Relaxed structures from a DFT study of the gas-phase ligand exchange RhCp(CO)2 + AlH3 → RhH(CO)2 + AlH2Cp

They can include metastable forms and fragments. Learned potentials proposed many of the starting structures.

The products' complex (1 Al, 7 C, 8 H, 2 O and 1 Rh atoms, singlet), relaxed in ωB97X-D3(BJ):
19
pbc="F F F"
Rh 0.125 -0.831 -2.22
C -1.094 0.454 1.09
H -1.994 0.248 0.509
C -0.759 1.675 1.74
H -1.288 2.621 1.614
C 0.384 1.461 2.532
H 0.918 2.227 3.095
C 0.794 0.123 2.381
H 1.671 -0.339 2.837
C -0.111 -0.53 1.497
H -0.152 -1.597 1.273
C 0.66 -2.612 -2.661
O 0.993 -3.675 -2.885
C -1.308 -0.71 -3.479
O -2.178 -0.612 -4.204
Al 0.616 0.559 -0.176
H 1.337 -0.872 -1.072
H -0.305 0.716 -1.755
H 1.693 1.694 -0.114

The reactants' complex (1 Al, 7 C, 8 H, 2 O and 1 Rh atoms, singlet), relaxed in ωB97X-D3(BJ):
19
pbc="F F F"
Rh -0.038 0.236 -0.615
C -0.842 0.984 1.299
H -1.885 0.854 1.589
C -0.287 2.144 0.631
H -0.849 3.015 0.296
C 1.088 1.921 0.457
H 1.796 2.585 -0.038
C 1.398 0.619 1.016
H 2.386 0.159 1.049
C 0.22 0.091 1.617
H 0.136 -0.85 2.157
C 1.071 -0.445 -1.978
O 1.76 -0.841 -2.791
C -1.598 -0.006 -1.643
O -2.552 -0.131 -2.251
Al -0.419 -2.368 -0.234
H -1.684 -2.319 0.75
H -0.693 -2.887 -1.724
H 0.993 -2.763 0.414

An intermediate (1 Al, 7 C, 8 H, 2 O and 1 Rh atoms, singlet), relaxed in ωB97X-D3(BJ):
19
pbc="F F F"
Rh -0.423 -0.008 -1.36
C -0.002 -0.685 2.144
H 0.378 -1.449 2.825
C -1.265 -0.652 1.58
H -2.067 -1.371 1.749
C -1.35 0.493 0.713
H -2.285 0.911 0.331
C -0.096 1.151 0.732
H 0.125 2.15 0.352
C 0.785 0.392 1.598
H 1.675 0.822 2.07
C 0.11 -0.718 -3.006
O 0.461 -1.165 -3.992
C -1.311 1.497 -2.175
O -1.807 2.4 -2.652
Al 1.747 -0.651 0.038
H 2.288 -2.057 0.547
H 2.741 0.294 -0.772
H 0.297 -1.354 -0.725
